Relaxed point defects in ScTaO4 (P2/c)

Each is one defect in a periodic cell, named by the atoms that it adds and removes. Nearby atoms may have rearranged, and its site needn't be the most stable one. Unless it was free, the lattice is the bulk crystal's, which may come from another functional.

Mg in place of one Sc atom (MgO64Sc15Ta16, charge +1), loosely relaxed in r2SCAN:
96
Lattice="9.613 -5.6896 -0.0004 -9.613 -5.6896 0.0004 0.252 -5.6896 -10.2183" pbc="T T T"
O -3.246 -14.803 -9.904
O 1.635 -14.827 -9.876
O 1.587 -9.166 -9.851
O -3.198 -9.129 -9.901
O 1.383 -12.047 -9.753
O -3.462 -12.031 -9.728
O 6.255 -12.029 -9.743
O 0.847 -6.547 -9.368
Ta -2.208 -7.677 -9.068
Ta 2.641 -13.22 -8.95
Mg 0.22 -15.871 -8.943
Ta -2.2 -13.219 -8.934
Sc -4.625 -10.408 -8.945
Sc 0.22 -10.441 -8.942
Sc 5.066 -10.409 -8.939
Ta 2.649 -7.678 -8.816
O -0.404 -6.548 -8.516
O 3.904 -12.032 -8.157
O -5.813 -12.029 -8.142
O -0.941 -12.048 -8.131
O -1.195 -14.829 -8.008
O -1.147 -9.166 -8.034
O -5.927 -9.114 -7.981
O 3.64 -9.129 -7.983
O -3.138 -7.827 -7.354
O 1.558 -13.6 -7.332
O 6.309 -7.912 -7.329
O -3.502 -10.675 -7.189
O 1.321 -10.749 -7.176
O 6.14 -10.73 -7.191
O 1.529 -7.99 -7.23
O 1.301 -4.991 -7.186
Sc 0.161 -12.41 -6.375
Ta -7.065 -9.534 -6.399
Ta -2.208 -9.534 -6.392
Ta 7.372 -9.522 -6.404
Sc -4.638 -6.71 -6.383
Sc 4.949 -6.66 -6.369
Sc 0.233 -6.647 -6.352
Ta 2.518 -9.59 -6.302
O -5.809 -10.712 -5.581
O -0.989 -10.722 -5.584
O 3.828 -10.745 -5.594
O -0.993 -5.054 -5.648
O -1.185 -7.919 -5.46
O -6.018 -7.919 -5.409
O 3.59 -7.943 -5.429
O 8.382 -7.93 -5.439
O -8.143 -9.122 -4.777
O -3.326 -9.106 -4.817
O 6.264 -9.118 -4.784
O 1.487 -9.174 -4.725
O 1.242 -12.019 -4.619
O 1.273 -6.352 -4.625
O -3.543 -6.326 -4.637
O 6.046 -6.306 -4.635
Ta 7.255 -7.52 -3.858
Sc 0.112 -4.691 -3.859
Sc 0.076 -10.38 -3.808
Sc 4.901 -10.376 -3.834
Sc -4.712 -10.304 -3.834
Ta -7.126 -7.515 -3.82
Ta -2.298 -7.515 -3.847
Ta 2.547 -7.52 -3.809
O -1.083 -12.042 -3.041
O -5.881 -6.327 -3.029
O -1.053 -6.33 -3.047
O 3.756 -6.307 -3.032
O -1.282 -9.122 -2.89
O 3.537 -9.119 -2.882
O -1.298 -3.484 -2.941
O -6.098 -9.107 -2.849
O -3.405 -7.918 -2.256
O 1.42 -7.929 -2.227
O 6.212 -7.943 -2.236
O 1.375 -2.23 -2.206
O -3.641 -5.055 -2.071
O 1.177 -5.033 -2.082
O 5.997 -5.022 -2.086
O 1.182 -10.743 -2.018
Ta -2.329 -3.9 -1.364
Ta -2.36 -9.535 -1.267
Ta 2.43 -9.522 -1.262
Sc -4.786 -6.711 -1.282
Sc 0.028 -6.721 -1.29
Sc 4.852 -6.66 -1.297
Ta 2.397 -3.846 -1.274
Sc -0.044 -0.957 -1.314
O -1.113 -10.682 -0.48
O -1.132 -5.06 -0.489
O -5.952 -5.041 -0.475
O 3.69 -4.987 -0.477
O -1.34 -2.302 -0.435
O -1.369 -7.912 -0.333
O 3.494 -7.913 -0.336
O 3.327 -2.139 -0.312

Mg in place of one Sc atom (MgO64Sc15Ta16, charge +3), loosely relaxed in r2SCAN:
96
Lattice="9.613 -5.6896 -0.0004 -9.613 -5.6896 0.0004 0.252 -5.6896 -10.2183" pbc="T T T"
O -3.265 -9.154 -9.959
O -3.17 -14.763 -9.865
O 1.618 -14.76 -9.911
O 1.628 -9.141 -9.863
O -3.466 -11.913 -9.806
O 1.383 -11.99 -9.735
O 6.169 -12.028 -9.743
O 1.393 -6.398 -9.733
Mg 0.515 -16.15 -9.109
Ta -2.239 -13.062 -9.088
Ta -2.347 -7.71 -9.069
Sc 4.985 -10.355 -9.029
Sc 0.23 -10.345 -8.957
Ta 2.612 -13.186 -8.94
Sc -4.675 -10.342 -8.928
Ta 2.659 -7.535 -8.94
O -0.914 -12.071 -8.15
O -5.698 -12.028 -8.146
O 3.899 -12.015 -8.142
O 7.618 -10.637 -7.995
O -5.992 -9.108 -7.962
O 3.719 -9.111 -7.993
O -1.125 -9.02 -7.987
O -1.215 -6.152 -8.027
O 6.656 -8.083 -7.395
O -3.324 -7.976 -7.384
O 1.496 -13.611 -7.332
O 1.573 -7.911 -7.323
O 6.303 -10.767 -7.24
O -3.438 -10.739 -7.223
O 1.335 -10.69 -7.203
O 1.228 -5.003 -7.239
Sc 0.214 -12.279 -6.39
Ta -7.121 -9.565 -6.401
Ta -2.227 -9.523 -6.371
Ta 2.605 -9.528 -6.402
Sc -4.716 -6.839 -6.364
Sc 4.97 -6.62 -6.378
Sc 0.216 -6.689 -6.33
Ta 7.407 -9.382 -6.07
O 3.906 -10.728 -5.687
O -5.808 -10.729 -5.621
O -0.974 -10.687 -5.577
O -0.956 -4.986 -5.557
O 3.646 -7.928 -5.456
O -1.192 -13.583 -5.391
O -6.067 -7.964 -5.415
O -1.22 -7.897 -5.438
O -8.17 -9.133 -4.778
O -3.331 -9.108 -4.801
O 1.532 -9.126 -4.8
O 6.222 -9.124 -4.698
O -3.555 -6.332 -4.67
O 1.248 -11.994 -4.61
O 1.281 -6.329 -4.641
O 6.086 -6.315 -4.64
Sc 4.813 -10.44 -3.831
Sc -4.719 -10.312 -3.826
Sc 0.14 -10.292 -3.809
Ta -7.174 -7.541 -3.825
Ta -2.314 -7.494 -3.812
Ta 2.557 -7.521 -3.844
Sc 0.148 -4.704 -3.778
Ta 7.312 -7.392 -3.713
O -5.904 -6.343 -3.056
O 3.773 -6.304 -3.063
O -1.05 -11.934 -2.985
O -1.057 -6.313 -3.021
O -6.1 -9.116 -2.872
O -1.266 -9.099 -2.856
O 3.56 -9.099 -2.884
O -1.289 -3.417 -2.924
O 1.431 -7.921 -2.268
O -3.388 -7.915 -2.216
O 6.253 -7.886 -2.188
O 1.377 -2.255 -2.211
O 1.2 -10.706 -2.054
O -3.622 -5.039 -2.124
O 6.02 -5.024 -2.075
O 1.194 -5.05 -2.041
Ta -2.343 -3.904 -1.36
Ta -2.322 -9.566 -1.258
Ta 2.443 -9.507 -1.271
Sc -4.824 -6.706 -1.328
Sc 0.077 -6.727 -1.277
Sc 4.804 -6.675 -1.299
Ta 2.426 -3.838 -1.275
Sc 0.046 -0.97 -1.236
O -1.155 -5.061 -0.471
O -5.947 -5.035 -0.486
O 3.689 -5.034 -0.501
O -1.091 -10.699 -0.405
O -1.311 -7.924 -0.285
O 3.483 -7.909 -0.311
O -1.335 -2.27 -0.32
O 3.489 -2.26 -0.324

Mg in place of one Sc atom (MgO64Sc15Ta16, charge +2, atomic moments summing to 0.9 μB), loosely relaxed in r2SCAN:
96
Lattice="9.613 -5.6896 -0.0004 -9.613 -5.6896 0.0004 0.252 -5.6896 -10.2183" pbc="T T T"
O -3.236 -14.808 -9.9
O 1.637 -14.829 -9.87
O 1.589 -9.164 -9.854
O -3.199 -9.131 -9.9
O 1.383 -12.045 -9.754
O -3.463 -12.036 -9.728
O 6.256 -12.026 -9.744
O 0.842 -6.554 -9.366
Ta -2.214 -7.68 -9.067
Ta 2.636 -13.217 -8.95
Mg 0.221 -15.862 -8.941
Ta -2.195 -13.217 -8.932
Sc -4.623 -10.409 -8.947
Sc 0.22 -10.436 -8.942
Sc 5.064 -10.409 -8.938
Ta 2.657 -7.68 -8.817
O -0.401 -6.555 -8.52
O 3.905 -12.036 -8.157
O -5.814 -12.026 -8.142
O -0.94 -12.046 -8.13
O -1.197 -14.83 -8.014
O -1.148 -9.164 -8.03
O -5.935 -9.12 -7.984
O 3.641 -9.132 -7.983
O -3.143 -7.831 -7.352
O 1.556 -13.602 -7.331
O 6.312 -7.915 -7.331
O -3.507 -10.675 -7.185
O 1.32 -10.75 -7.176
O 6.14 -10.729 -7.189
O 1.534 -7.991 -7.233
O 1.292 -4.986 -7.186
Sc 0.161 -12.406 -6.372
Ta -7.063 -9.522 -6.392
Ta -2.212 -9.529 -6.386
Ta 7.369 -9.518 -6.404
Sc -4.633 -6.709 -6.382
Sc 0.231 -6.663 -6.351
Sc 4.95 -6.671 -6.37
Ta 2.517 -9.591 -6.301
O -0.986 -5.055 -5.657
O -5.81 -10.713 -5.586
O -0.991 -10.719 -5.583
O 3.829 -10.748 -5.594
O -1.189 -7.919 -5.458
O -6.019 -7.921 -5.415
O 3.589 -7.945 -5.428
O 8.383 -7.931 -5.441
O -8.143 -9.12 -4.778
O -3.329 -9.105 -4.812
O 6.267 -9.119 -4.786
O 1.486 -9.173 -4.723
O 1.242 -12.018 -4.614
O -3.542 -6.322 -4.633
O 1.273 -6.348 -4.629
O 6.045 -6.307 -4.634
Ta 7.259 -7.519 -3.856
Sc 0.112 -4.689 -3.859
Sc 0.076 -10.379 -3.808
Sc 4.901 -10.37 -3.833
Sc -4.713 -10.309 -3.834
Ta -7.124 -7.515 -3.821
Ta -2.299 -7.515 -3.847
Ta 2.543 -7.52 -3.811
O -1.052 -6.329 -3.052
O -1.084 -12.038 -3.037
O -5.88 -6.324 -3.034
O 3.757 -6.308 -3.033
O -6.096 -9.106 -2.854
O -1.282 -9.121 -2.889
O 3.534 -9.12 -2.88
O -1.298 -3.483 -2.943
O -3.404 -7.919 -2.251
O 1.42 -7.93 -2.225
O 6.213 -7.944 -2.238
O 1.379 -2.228 -2.207
O -3.642 -5.057 -2.071
O 1.179 -5.029 -2.083
O 5.997 -5.022 -2.08
O 1.173 -10.743 -2.007
Ta -2.329 -3.901 -1.365
Ta -2.363 -9.52 -1.275
Ta 2.433 -9.517 -1.261
Sc -4.791 -6.708 -1.283
Sc 0.029 -6.716 -1.293
Sc 4.851 -6.672 -1.296
Ta 2.4 -3.839 -1.28
Sc -0.041 -0.973 -1.315
O -1.104 -10.675 -0.478
O -1.132 -5.061 -0.49
O -5.952 -5.04 -0.477
O 3.695 -4.986 -0.48
O -1.343 -2.302 -0.433
O -1.367 -7.913 -0.335
O 3.492 -7.916 -0.334
O 3.332 -2.142 -0.314

Mg in place of one Sc atom (MgO160Sc39Ta40, charge -1), relaxed in r2SCAN:
240
Lattice="-14.5454 0 5.1097 -9.487 11.3792 -5.1087 -9.487 -11.3792 -5.1087" pbc="T T T"
Ta -16.616 -1.819 -8.943
Mg -19.005 0.973 -8.94
O -20.172 -0.654 -8.147
O -15.347 -0.655 -8.145
O -15.571 -3.454 -7.99
O -20.377 2.245 -8.01
O -15.575 2.241 -7.991
O -17.685 -2.244 -7.331
O -17.674 3.468 -7.308
O -22.717 0.654 -7.184
O -17.922 0.663 -7.192
Sc -14.248 -6.704 -6.375
Ta -21.469 -3.85 -6.39
Ta -16.66 -3.859 -6.391
Sc -23.868 -1.006 -6.389
Sc -19.065 -0.973 -6.422
Sc -14.267 -1.005 -6.387
Ta -21.437 1.835 -6.426
Ta -16.692 1.817 -6.406
Sc -19.067 4.685 -6.386
Sc -14.276 4.675 -6.396
Ta -11.864 7.52 -6.381
O -20.221 -5.034 -5.593
O -15.413 -5.04 -5.589
O -10.606 -5.027 -5.592
O -29.84 0.654 -5.587
O -25.026 0.655 -5.59
O -20.219 0.656 -5.585
O -15.421 0.652 -5.596
O -10.606 0.654 -5.593
O -15.419 6.344 -5.591
O -10.61 6.34 -5.591
O -10.85 -7.912 -5.464
O -15.643 -7.934 -5.437
O -25.252 -2.24 -5.44
O -20.441 -2.235 -5.448
O -15.637 -2.246 -5.439
O -10.832 -2.237 -5.439
O -25.252 3.445 -5.438
O -20.437 3.446 -5.442
O -15.631 3.446 -5.429
O -10.831 3.446 -5.44
O -10.839 9.135 -5.441
O -12.949 -9.138 -4.781
O -17.747 -3.455 -4.777
O -22.556 -3.448 -4.779
O -12.944 -3.447 -4.779
O -27.365 2.241 -4.779
O -22.545 2.243 -4.793
O -17.75 2.24 -4.777
O -12.942 2.238 -4.781
O -12.953 7.925 -4.782
O -13.167 -6.353 -4.615
O -17.979 -6.347 -4.626
O -32.384 -0.654 -4.624
O -27.589 -0.653 -4.629
O -22.78 -0.653 -4.629
O -17.978 -0.657 -4.631
O -13.171 -0.653 -4.628
O -22.782 5.036 -4.625
O -17.975 5.039 -4.626
O -13.174 5.032 -4.632
Sc -14.319 -10.37 -3.832
Ta -16.728 -7.525 -3.829
Ta -11.898 -7.544 -3.829
Ta -7.138 -7.544 -3.834
Sc -23.935 -4.685 -3.832
Sc -19.131 -4.682 -3.833
Sc -14.319 -4.69 -3.833
Sc -9.518 -4.679 -3.832
Ta -26.339 -1.829 -3.833
Ta -21.523 -1.831 -3.842
Ta -16.733 -1.836 -3.838
Ta -11.923 -1.832 -3.832
Ta -7.114 -1.832 -3.83
Sc -28.751 1.009 -3.83
Sc -23.921 1.018 -3.841
Sc -19.126 1.006 -3.833
Sc -14.335 1.01 -3.843
Sc -9.519 1.008 -3.831
Ta -21.536 3.844 -3.841
Ta -26.342 3.854 -3.833
Ta -16.723 3.854 -3.841
Ta -11.925 3.856 -3.836
Ta -7.112 3.856 -3.826
Sc -19.134 6.695 -3.83
Sc -14.324 6.695 -3.83
Sc -9.518 6.696 -3.831
Ta -16.731 9.55 -3.829
Ta -11.908 9.56 -3.829
O -5.87 -6.353 -3.048
O -25.094 -6.34 -3.036
O -20.287 -6.343 -3.037
O -15.48 -6.346 -3.033
O -10.667 -6.338 -3.039
O -25.087 -0.65 -3.04
O -20.281 -0.655 -3.033
O -15.482 -0.656 -3.04
O -10.673 -0.652 -3.035
O -5.866 -0.653 -3.035
O -25.09 5.033 -3.036
O -20.285 5.029 -3.041
O -15.478 5.035 -3.032
O -10.674 5.033 -3.037
O -5.863 5.032 -3.031
O -15.481 10.727 -3.033
O -20.524 -9.136 -2.869
O -15.704 -9.138 -2.883
O -15.701 -3.451 -2.883
O -25.313 -3.444 -2.885
O -20.507 -3.446 -2.886
O -10.897 -3.444 -2.882
O -6.093 -3.447 -2.884
O -25.312 2.241 -2.887
O -20.505 2.24 -2.881
O -15.701 2.243 -2.881
O -10.898 2.241 -2.884
O -6.095 2.238 -2.882
O -20.513 7.931 -2.883
O -15.706 7.932 -2.885
O -10.898 7.928 -2.89
O -22.633 -7.933 -2.219
O -17.818 -7.934 -2.224
O -13.009 -7.929 -2.225
O -27.424 -2.238 -2.224
O -22.617 -2.239 -2.23
O -17.815 -2.244 -2.225
O -13.011 -2.239 -2.224
O -8.205 -2.237 -2.224
O -27.427 3.446 -2.225
O -22.622 3.444 -2.227
O -17.814 3.447 -2.226
O -13.009 3.448 -2.226
O -8.206 3.446 -2.223
O -17.818 9.139 -2.222
O -13.011 9.134 -2.227
O -18.044 -10.724 -2.072
O -27.651 -5.036 -2.071
O -22.845 -5.032 -2.073
O -18.041 -5.039 -2.074
O -13.235 -5.033 -2.067
O -8.431 -5.027 -2.071
O -27.651 0.653 -2.073
O -22.842 0.654 -2.074
O -18.038 0.652 -2.071
O -13.238 0.655 -2.077
O -8.431 0.653 -2.07
O -27.657 6.339 -2.073
O -22.849 6.346 -2.069
O -18.042 6.345 -2.071
O -13.232 6.342 -2.069
O -8.427 6.34 -2.072
Ta -16.791 -9.548 -1.277
Sc -24.002 -6.694 -1.276
Sc -19.2 -6.702 -1.277
Sc -14.383 -6.702 -1.276
Ta -26.404 -3.853 -1.279
Ta -21.597 -3.852 -1.278
Ta -16.791 -3.859 -1.277
Ta -11.985 -3.852 -1.275
Ta -7.179 -3.853 -1.274
Sc -23.996 -1.007 -1.282
Sc -19.189 -1.006 -1.273
Sc -14.394 -1.006 -1.28
Sc -9.586 -1.007 -1.271
Sc -4.771 -1.005 -1.276
Ta -26.402 1.832 -1.281
Ta -21.592 1.832 -1.275
Ta -16.792 1.836 -1.277
Ta -11.991 1.832 -1.278
Ta -7.18 1.832 -1.272
Ta -2.345 1.817 -1.257
Sc -23.997 4.681 -1.277
Sc -19.194 4.679 -1.28
Sc -14.389 4.679 -1.273
Sc -9.585 4.681 -1.276
Ta -21.601 7.529 -1.272
Ta -16.791 7.525 -1.277
Sc -19.202 10.374 -1.273
Ta -21.633 -9.544 -1.236
O -20.348 -5.033 -0.486
O -15.542 -5.039 -0.479
O -10.738 -5.032 -0.48
O -20.344 0.655 -0.476
O -15.545 0.652 -0.482
O -10.741 0.654 -0.479
O -5.932 0.653 -0.48
O -1.115 0.663 -0.471
O -20.35 6.342 -0.484
O -15.54 6.345 -0.482
O -20.574 -7.929 -0.328
O -20.572 -2.239 -0.329
O -15.767 -2.244 -0.328
O -10.966 -2.24 -0.323
O -6.158 -2.238 -0.329
O -20.573 3.448 -0.327
O -15.768 3.446 -0.327
O -10.961 3.444 -0.326
O -20.572 9.134 -0.326
O -22.693 -9.135 0.348
O -17.881 -3.45 0.329
O -22.685 -3.443 0.329
O -13.076 -3.445 0.332
O -8.27 -3.444 0.331
O -22.685 2.241 0.331
O -17.882 2.243 0.328
O -13.078 2.24 0.327
O -8.271 2.241 0.333
O -22.685 7.928 0.337
O -17.877 7.932 0.332
O -22.915 -6.338 0.485
O -18.103 -6.346 0.479
O -22.909 -0.652 0.482
O -18.101 -0.656 0.487
O -13.301 -0.655 0.479
O -8.496 -0.65 0.486
O -3.69 -0.655 0.482
O -22.909 5.033 0.484
O -18.104 5.035 0.478
O -13.298 5.029 0.487
Sc -19.263 -4.69 1.28
Sc -14.452 -4.682 1.279
Ta -16.85 -1.836 1.285
Ta -12.06 -1.831 1.289
Sc -19.248 1.009 1.289
Sc -14.457 1.006 1.28
Sc -9.662 1.019 1.288
Ta -12.047 3.844 1.288
Ta -16.86 3.854 1.288
Sc -19.259 6.695 1.277
O -15.604 -0.657 2.078
O -10.803 -0.653 2.075
O -15.836 -3.456 2.223
O -15.833 2.239 2.223
O -17.945 -2.246 2.886
O -13.141 -2.235 2.894
O -17.952 3.446 2.876
O -18.162 0.652 3.043
O -13.364 0.656 3.031
Sc -14.518 -0.973 3.869

N in place of one O atom (NO63Sc16Ta16, charge +3, atomic moments summing to 1.5 μB), loosely relaxed in r2SCAN:
96
Lattice="9.613 -5.6896 -0.0004 -9.613 -5.6896 0.0004 0.252 -5.6896 -10.2183" pbc="T T T"
O 1.503 -9.24 -9.965
O 1.623 -14.859 -9.876
O -3.243 -14.795 -9.885
O -3.178 -9.071 -9.928
O 1.312 -6.389 -9.764
O 1.349 -12.068 -9.745
O 6.204 -12.015 -9.712
O -3.541 -12.022 -9.633
Sc 0.159 -16.043 -9.056
Ta 2.367 -7.805 -9.091
Ta 2.629 -13.205 -8.962
Sc 5.011 -10.348 -8.951
Sc -4.513 -10.201 -9.015
Ta -2.224 -13.215 -8.933
Sc 0.138 -10.473 -8.901
Ta -2.131 -7.491 -8.935
O -0.959 -12.059 -8.113
O 3.838 -11.987 -8.143
O -0.846 -6.333 -8.12
O -1.157 -14.827 -8.027
O -1.173 -9.147 -7.983
O 3.641 -9.032 -7.995
O -6.34 -11.776 -7.946
O -5.841 -9.024 -7.938
N -7.328 -11.095 -7.541
O 1.436 -8.019 -7.38
O 1.535 -13.762 -7.343
O -3.24 -7.927 -7.34
O 6.339 -7.943 -7.309
O 1.342 -10.775 -7.188
O -3.569 -10.743 -7.211
O 6.145 -10.712 -7.219
Sc 0.173 -12.42 -6.38
Ta -2.292 -9.59 -6.394
Ta 2.562 -9.565 -6.371
Ta 7.41 -9.554 -6.401
Sc -4.567 -6.612 -6.436
Sc 0.071 -6.895 -6.307
Sc 5.013 -6.719 -6.3
Ta -6.794 -9.265 -6.234
O -0.877 -5.055 -5.706
O -1.016 -10.758 -5.617
O -5.743 -10.681 -5.557
O 3.837 -10.704 -5.586
O 3.57 -7.913 -5.455
O -1.248 -8.018 -5.39
O 8.428 -7.973 -5.449
O -5.925 -7.837 -5.358
O -3.353 -9.151 -4.781
O 6.319 -9.163 -4.794
O -8.101 -9.098 -4.803
O 1.463 -9.121 -4.807
O 1.279 -6.339 -4.703
O 1.261 -12.008 -4.629
O 6.07 -6.363 -4.636
O -3.539 -6.321 -4.638
Sc 0.058 -10.33 -3.859
Sc 0.117 -4.713 -3.892
Sc -4.66 -10.403 -3.786
Sc 4.928 -10.361 -3.815
Ta 7.335 -7.557 -3.844
Ta -2.356 -7.533 -3.805
Ta 2.51 -7.515 -3.825
Ta -7.157 -7.448 -3.731
O -1.063 -12.018 -3.079
O -1.064 -6.344 -3.083
O -5.878 -6.305 -2.983
O 3.758 -6.347 -3.02
O -6.089 -9.137 -2.915
O -1.307 -9.127 -2.856
O 3.527 -9.13 -2.888
O -1.239 -3.45 -2.899
O 6.24 -7.951 -2.255
O -3.442 -7.938 -2.213
O 1.407 -7.945 -2.234
O 1.41 -2.249 -2.195
O 1.175 -10.731 -2.094
O 1.201 -5.08 -2.131
O 5.997 -5.063 -2.036
O -3.612 -5.045 -2.035
Ta 2.48 -3.938 -1.376
Ta 2.427 -9.559 -1.298
Ta -2.408 -9.518 -1.273
Sc 0.008 -6.717 -1.302
Sc 4.877 -6.746 -1.256
Ta -2.328 -3.855 -1.306
Sc -0.022 -0.988 -1.331
Sc -4.799 -6.674 -1.218
O -1.144 -10.721 -0.486
O -1.14 -5.07 -0.48
O 3.676 -5.07 -0.486
O -5.949 -5.038 -0.431
O 3.468 -7.952 -0.31
O -1.38 -7.921 -0.318
O 3.42 -2.287 -0.311
O -1.324 -2.239 -0.33

N in place of one O atom (NO63Sc16Ta16, charge +2, atomic moments summing to 0.7 μB), loosely relaxed in r2SCAN:
96
Lattice="9.613 -5.6896 -0.0004 -9.613 -5.6896 0.0004 0.252 -5.6896 -10.2183" pbc="T T T"
O -3.207 -14.824 -9.895
O 1.566 -14.833 -9.887
O -3.195 -9.158 -9.894
O 1.623 -9.145 -9.897
O 6.182 -12.053 -9.749
O -3.453 -12.015 -9.735
O 1.369 -12.038 -9.745
O 1.37 -6.334 -9.68
Sc 0.158 -16.091 -9.002
Ta -2.135 -13.169 -9.039
Sc -4.609 -10.362 -8.951
Sc 0.225 -10.35 -8.953
Sc 5.04 -10.411 -8.959
Ta 2.656 -7.547 -8.977
Ta 2.599 -13.222 -8.942
Ta -2.199 -7.552 -8.943
O -0.949 -12.003 -8.153
O -1.159 -14.769 -8.095
O 3.878 -12.076 -8.132
O -5.77 -12.026 -8.138
O -0.943 -6.38 -8.123
O -6.071 -9.218 -7.98
O 3.688 -9.151 -7.998
O -1.13 -9.114 -7.935
O 1.585 -7.956 -7.359
O 6.336 -7.943 -7.351
O 1.513 -13.616 -7.308
O -3.305 -7.97 -7.347
O -3.527 -10.746 -7.186
O 1.331 -10.725 -7.203
O 6.193 -10.736 -7.179
N 0.753 -4.729 -6.77
Ta 7.314 -9.369 -6.516
Sc 0.156 -12.325 -6.386
Ta -2.292 -9.573 -6.377
Ta 2.604 -9.576 -6.396
Sc 0.126 -6.993 -6.422
Sc -4.607 -6.678 -6.379
Sc 4.913 -6.667 -6.384
Ta -6.998 -9.381 -6.262
O -0.373 -4.765 -5.973
O -5.868 -10.738 -5.589
O -1.016 -10.72 -5.573
O 3.848 -10.74 -5.589
O -1.207 -13.606 -5.472
O -1.281 -7.951 -5.415
O 3.613 -7.966 -5.434
O -6.032 -7.91 -5.408
O 6.399 -9.229 -4.795
O -3.373 -9.148 -4.777
O 1.457 -9.13 -4.831
O 1.23 -6.393 -4.693
O 1.258 -11.993 -4.621
O -8.116 -9.066 -4.647
O 6.047 -6.387 -4.639
O -3.531 -6.337 -4.63
Sc -4.73 -10.399 -3.814
Sc 4.922 -10.359 -3.819
Sc 0.092 -10.349 -3.822
Ta -2.339 -7.538 -3.792
Ta 2.491 -7.544 -3.849
Ta 7.331 -7.53 -3.837
Sc 0.17 -4.691 -3.785
Ta -7.157 -7.466 -3.747
O -1.052 -6.322 -3.102
O -1.055 -12.037 -3.032
O 3.727 -6.354 -3.041
O -5.841 -6.312 -3.031
O -6.073 -9.119 -2.865
O -1.308 -9.143 -2.878
O 3.513 -9.144 -2.883
O -1.245 -3.453 -2.894
O 6.226 -7.962 -2.253
O -3.423 -7.951 -2.211
O 1.396 -7.951 -2.25
O 1.43 -2.213 -2.162
O 1.174 -10.743 -2.063
O -3.598 -5.051 -2.074
O 5.976 -5.076 -2.083
O 1.222 -5.048 -2.087
Ta -2.419 -9.57 -1.292
Ta 2.419 -9.553 -1.276
Sc 4.83 -6.754 -1.29
Sc -4.776 -6.675 -1.28
Sc 0.054 -6.692 -1.302
Ta -2.351 -3.865 -1.289
Ta 2.484 -3.872 -1.269
Sc 0.013 -1.011 -1.261
O -1.16 -10.746 -0.486
O -1.108 -5.053 -0.495
O 3.697 -5.075 -0.477
O -5.95 -5.048 -0.48
O -1.358 -7.905 -0.391
O 3.449 -7.957 -0.308
O -1.339 -2.266 -0.315
O 3.493 -2.266 -0.335

N in place of one O atom (NO63Sc16Ta16, atomic moments summing to 0.7 μB), loosely relaxed in r2SCAN:
96
Lattice="9.613 -5.6896 -0.0004 -9.613 -5.6896 0.0004 0.252 -5.6896 -10.2183" pbc="T T T"
O -3.199 -14.827 -9.899
N 1.583 -14.829 -9.872
O -3.205 -9.145 -9.896
O 1.603 -9.147 -9.894
O 1.372 -12.046 -9.758
O -3.423 -12.038 -9.745
O 6.195 -12.03 -9.749
O 1.365 -6.358 -9.738
Ta 2.638 -13.196 -8.956
Sc 0.213 -10.375 -8.952
Sc 0.159 -16.117 -8.925
Ta -2.178 -13.221 -8.945
Sc -4.578 -10.378 -8.941
Sc 5.032 -10.378 -8.939
Ta -2.195 -7.542 -8.95
Ta 2.623 -7.531 -8.946
O -5.741 -12.035 -8.159
O -0.927 -12.038 -8.155
O 3.917 -12.023 -8.143
O -0.952 -6.378 -8.122
O -1.163 -14.827 -7.988
O -5.995 -9.154 -8.038
O -1.161 -9.153 -7.998
O 3.652 -9.135 -7.997
O 1.579 -13.577 -7.303
O -3.283 -7.949 -7.344
O 1.535 -7.931 -7.339
O 6.344 -7.928 -7.341
O -3.494 -10.732 -7.187
O 1.312 -10.719 -7.196
O 6.127 -10.724 -7.179
O 1.294 -5.033 -7.177
Sc 0.165 -12.382 -6.391
Ta -2.246 -9.55 -6.391
Ta -7.068 -9.534 -6.4
Ta 2.561 -9.544 -6.393
Ta 7.368 -9.541 -6.38
Sc -4.645 -6.696 -6.392
Sc 0.161 -6.707 -6.375
Sc 4.959 -6.694 -6.396
O -5.806 -10.715 -5.614
O -0.996 -10.729 -5.596
O 3.809 -10.724 -5.593
O -1 -5.038 -5.59
O 3.578 -7.921 -5.452
O -6.01 -7.939 -5.433
O -1.222 -7.939 -5.444
O 8.395 -7.929 -5.441
O -8.14 -9.133 -4.787
O -3.331 -9.136 -4.783
O 1.471 -9.132 -4.789
O 6.277 -9.129 -4.781
O 1.259 -12.03 -4.636
O -3.551 -6.34 -4.628
O 1.248 -6.339 -4.625
O 6.053 -6.339 -4.637
Sc -4.721 -10.364 -3.852
Sc 0.1 -10.372 -3.839
Sc 4.909 -10.377 -3.842
Ta -7.106 -7.522 -3.839
Ta -2.308 -7.528 -3.838
Ta 2.503 -7.521 -3.839
Ta 7.304 -7.516 -3.84
Sc 0.098 -4.676 -3.838
O -1.057 -12.029 -3.045
O -5.864 -6.337 -3.035
O -1.061 -6.338 -3.05
O 3.743 -6.329 -3.048
O -6.084 -9.132 -2.886
O -1.275 -9.134 -2.886
O 3.547 -9.113 -2.921
O -1.283 -3.445 -2.892
O -3.387 -7.927 -2.225
O 1.412 -7.94 -2.225
O 6.225 -7.927 -2.229
O 1.413 -2.248 -2.236
O 1.206 -10.741 -2.103
O -3.626 -5.033 -2.072
O 1.189 -5.037 -2.08
O 5.993 -5.028 -2.093
Ta -2.37 -9.551 -1.286
Ta 2.468 -9.561 -1.32
Sc -4.768 -6.707 -1.281
Sc 0.025 -6.696 -1.3
Sc 4.843 -6.689 -1.29
Ta -2.367 -3.855 -1.288
Ta 2.438 -3.856 -1.283
Sc 0.038 -1.012 -1.289
O -1.137 -10.751 -0.496
O -5.935 -5.04 -0.474
O -1.125 -5.043 -0.495
O 3.687 -5.034 -0.484
O -1.318 -7.952 -0.326
O 3.493 -7.924 -0.344
O -1.341 -2.253 -0.33
O 3.459 -2.241 -0.337
